Relaxed structures: LaCo2Ga5

In LaCo2Ga5, a fraction x of the Co atoms was replaced by Ni. Every composition used one cell of 8 atoms with 2 of these sites, and the atoms and the lattice relaxed.

LaCo2Ga5 (Immm), relaxed in SG4 (VASP):
{"group": "Immm", "cell": {"a": 3.962, "b": 6.849, "c": 9.661}, "sites": [["Co", "4j", 0, 0.5, 0.2339], ["Ga", "2d", 0, 0.5, 0], ["Ga", "8l", 0, 0.1925, 0.3413], ["La", "2a", 0, 0, 0]]}

LaCo2Ga5 (Immm), relaxed in BLYP (SIESTA):
{"group": "Immm", "cell": {"a": 4.155, "b": 6.949, "c": 10.254}, "sites": [["Co", "4j", 0, 0.5, 0.2246], ["Ga", "2d", 0, 0.5, 0], ["Ga", "8l", 0, 0.1979, 0.3399], ["La", "2a", 0, 0, 0]]}

LaCoNiGa5 (Imm2), relaxed in SG4 (VASP):
{"group": "Imm2", "cell": {"a": 3.972, "b": 6.872, "c": 9.63}, "sites": [["Co", "2b", 0, 0.5, 0.2337], ["Ga", "2b", 0, 0.5, 0.9992], ["Ga", "4d", 0, 0.1903, 0.6584], ["Ga", "4d", 0, 0.1941, 0.3433], ["La", "2a", 0, 0, 0.0003], ["Ni", "2b", 0, 0.5, 0.7634]]}

LaCoNiGa5 (Imm2), relaxed in BLYP (SIESTA):
{"group": "Imm2", "cell": {"a": 4.161, "b": 7.002, "c": 10.165}, "sites": [["Co", "2b", 0, 0.5, 0.2246], ["Ga", "2b", 0, 0.5, 0.9982], ["Ga", "4d", 0, 0.1943, 0.6595], ["Ga", "4d", 0, 0.2005, 0.3427], ["La", "2a", 0, 0, 0.0028], ["Ni", "2b", 0, 0.5, 0.7701]]}

LaNi2Ga5 (Immm), relaxed in BLYP (SIESTA):
{"group": "Immm", "cell": {"a": 4.179, "b": 7.038, "c": 10.097}, "sites": [["Ga", "2d", 0, 0.5, 0], ["Ga", "8l", 0, 0.1964, 0.3445], ["La", "2a", 0, 0, 0], ["Ni", "4j", 0, 0.5, 0.2303]]}
